Relaxed crystal structures

Co4MnS8 (F-43m), relaxed in r2SCAN:
{"group": "F-43m", "cell": {"a": 9.503}, "sites": [["Mn", "4a", 0, 0, 0], ["Co", "16e", 0.6214, 0.6214, 0.6214], ["S", "16e", 0.389, 0.389, 0.389], ["S", "16e", 0.8622, 0.8622, 0.8622]]}

MnPdCr4S8 (F-43m), relaxed in r2SCAN:
{"group": "F-43m", "cell": {"a": 10.048}, "sites": [["Mn", "4a", 0, 0, 0], ["Cr", "16e", 0.6238, 0.6238, 0.6238], ["Pd", "4c", 0.25, 0.25, 0.25], ["S", "16e", 0.3864, 0.3864, 0.3864], ["S", "16e", 0.8643, 0.8643, 0.8643]]}

Mn5PdS8 (F-43m), relaxed in r2SCANh:
{"group": "F-43m", "cell": {"a": 10.141}, "sites": [["Mn", "4a", 0, 0, 0], ["Mn", "16e", 0.625, 0.625, 0.625], ["Pd", "4c", 0.25, 0.25, 0.25], ["S", "16e", 0.3848, 0.3848, 0.3848], ["S", "16e", 0.8652, 0.8652, 0.8652]]}

Mn5PdS8 (C2/m), relaxed in r2SCANh:
{"group": "C2/m", "cell": {"a": 12.803, "b": 7.024, "c": 7.111, "beta": 123.25}, "sites": [["Mn", "2a", 0, 0, 0], ["Mn", "4e", 0.25, 0.25, 0], ["Mn", "4i", 0.3683, 0, 0.6174], ["Pd", "2c", 0, 0, 0.5], ["S", "4i", 0.2452, 0, 0.2219], ["S", "4i", 0.2246, 0, 0.7367], ["S", "8j", 0.0062, 0.2322, 0.7621]]}
